Relaxed structures from a DFT study of an SnS-type monolayer of GeS; at +2% strain along the armchair axis with the other axis held

They can include metastable forms, forms that only their symmetry keeps from distorting, and reference structures, such as a clean host or a free molecule. Many lattices were held, and may come from another functional.

A free-standing sheet (2 Ge and 2 S atoms), relaxed in r2SCAN+rVV10:
4
Lattice="4.6879 0 0 0 3.5349 0 0 0 17" pbc="T T F"
S 0.213 0 7.357
Ge 2.557 1.767 7.38
Ge 0.213 0 9.62
S 2.557 1.767 9.643

A free-standing sheet (2 Ge and 2 S atoms), relaxed in r2SCAN+rVV10:
4
Lattice="4.6879 0 0 0 3.5349 0 0 0 17" pbc="T T F"
Ge 2.925 1.768 7.178
S 4.533 0 7.487
S 2.19 1.767 9.472
Ge 0.581 3.534 9.78

A free-standing sheet (2 Ge and 2 S atoms), relaxed in r2SCAN+rVV10:
4
Lattice="4.6879 0 0 0 3.5349 0 0 0 17" pbc="T T F"
Ge 1.918 1.767 7.134
S 0.287 0 7.512
S 2.483 1.767 9.488
Ge 0.852 0 9.866

A free-standing sheet (2 Ge and 2 S atoms), relaxed in r2SCAN+rVV10:
4
Lattice="4.6879 0 0 0 3.5349 0 0 0 17" pbc="T T F"
Ge 2.557 1.958 7.361
S 0.213 3.344 7.396
Ge 0.213 0.191 9.639
S 2.557 1.577 9.604

A free-standing sheet (2 Ge and 2 S atoms), relaxed in r2SCAN+rVV10 while held at one point of the path of reversal:
4
Lattice="4.6879 0 0 0 3.5349 0 0 0 17" pbc="T T F"
Ge 1.914 1.767 7.11
S 0.286 0 7.495
S 2.484 1.768 9.463
Ge 0.857 3.534 9.848

A free-standing sheet (2 Ge and 2 S atoms), relaxed in r2SCAN:
4
Lattice="4.7839 0 0 0 3.5353 0 0 0 17" pbc="T T F"
S 0.217 0 7.355
Ge 2.609 1.768 7.395
Ge 0.217 0 9.605
S 2.609 1.768 9.645

A free-standing sheet (2 Ge and 2 S atoms), relaxed in r2SCAN:
4
Lattice="4.7839 0 0 0 3.5353 0 0 0 17" pbc="T T F"
Ge 3.003 1.768 7.177
S 4.607 0 7.498
S 2.216 1.768 9.46
Ge 0.612 3.535 9.781

A free-standing sheet (2 Ge and 2 S atoms), relaxed in r2SCAN:
4
Lattice="4.7839 0 0 0 3.5353 0 0 0 17" pbc="T T F"
Ge 1.942 1.768 7.133
S 0.315 0 7.508
S 2.511 1.768 9.492
Ge 0.885 0 9.867

A free-standing sheet (2 Ge and 2 S atoms), relaxed in r2SCAN:
4
Lattice="4.7839 0 0 0 3.5353 0 0 0 17" pbc="T T F"
Ge 2.609 1.992 7.374
S 0.217 3.311 7.406
Ge 0.217 0.224 9.626
S 2.609 1.544 9.594

A free-standing sheet (2 Ge and 2 S atoms), relaxed in r2SCAN while held at one point of the path of reversal:
4
Lattice="4.7839 0 0 0 3.5353 0 0 0 17" pbc="T T F"
Ge 1.937 1.768 7.11
S 0.313 0.001 7.491
S 2.513 1.768 9.468
Ge 0.89 3.534 9.848

A free-standing sheet (2 Ge and 2 S atoms), relaxed in PBEsol:
4
Lattice="4.112 0 0 0 3.7362 0 0 0 17" pbc="T T F"
S 0.187 0 7.321
Ge 2.243 1.868 7.346
Ge 0.187 0 9.654
S 2.243 1.868 9.679

A free-standing sheet (2 Ge and 2 S atoms), relaxed in PBEsol:
4
Lattice="4.112 0 0 0 3.7362 0 0 0 17" pbc="T T F"
Ge 2.441 1.868 7.259
S 4.1 0 7.355
S 2.044 1.868 9.603
Ge 0.386 0 9.699

A free-standing sheet (2 Ge and 2 S atoms), relaxed in PBEsol:
4
Lattice="4.112 0 0 0 3.7362 0 0 0 17" pbc="T T F"
S 0.237 0 7.343
Ge 1.99 1.868 7.295
Ge 0.44 0 9.705
S 2.193 1.868 9.657

A free-standing sheet (2 Ge and 2 S atoms), relaxed in PBEsol:
4
Lattice="4.112 0 0 0 3.7362 0 0 0 17" pbc="T T F"
Ge 2.243 1.971 7.335
S 0.187 3.633 7.333
Ge 0.187 0.103 9.665
S 2.243 1.765 9.667

A free-standing sheet (2 Ge and 2 S atoms), relaxed in PBEsol while held at one point of the path of reversal:
4
Lattice="4.112 0 0 0 3.7362 0 0 0 17" pbc="T T F"
S 0.237 0.002 7.323
Ge 1.99 1.866 7.274
S 2.193 1.87 9.636
Ge 0.44 3.735 9.685

A free-standing sheet (2 Ge and 2 S atoms), relaxed in LDA:
4
Lattice="4.0439 0 0 0 3.7149 0 0 0 17" pbc="T T F"
S 0.184 0 7.329
Ge 2.206 1.857 7.344
Ge 0.184 0 9.656
S 2.206 1.857 9.671

A free-standing sheet (2 Ge and 2 S atoms), relaxed in LDA:
4
Lattice="4.0439 0 0 0 3.7149 0 0 0 17" pbc="T T F"
Ge 2.39 1.857 7.267
S 4.043 0 7.355
S 2.021 1.858 9.603
Ge 0.369 0 9.691

A free-standing sheet (2 Ge and 2 S atoms), relaxed in LDA:
4
Lattice="4.0439 0 0 0 3.7149 0 0 0 17" pbc="T T F"
S 0.219 0 7.345
Ge 1.999 1.857 7.309
Ge 0.391 0 9.691
S 2.171 1.857 9.655

A free-standing sheet (2 Ge and 2 S atoms), relaxed in LDA:
4
Lattice="4.0439 0 0 0 3.7149 0 0 0 17" pbc="T T F"
Ge 2.206 1.957 7.333
S 0.184 3.615 7.341
Ge 0.184 0.099 9.667
S 2.206 1.758 9.659

A free-standing sheet (2 Ge and 2 S atoms), relaxed in LDA while held at one point of the path of reversal:
4
Lattice="4.0439 0 0 0 3.7149 0 0 0 17" pbc="T T F"
S 0.219 0.003 7.325
Ge 1.997 1.856 7.288
S 2.171 1.861 9.634
Ge 0.392 3.711 9.671
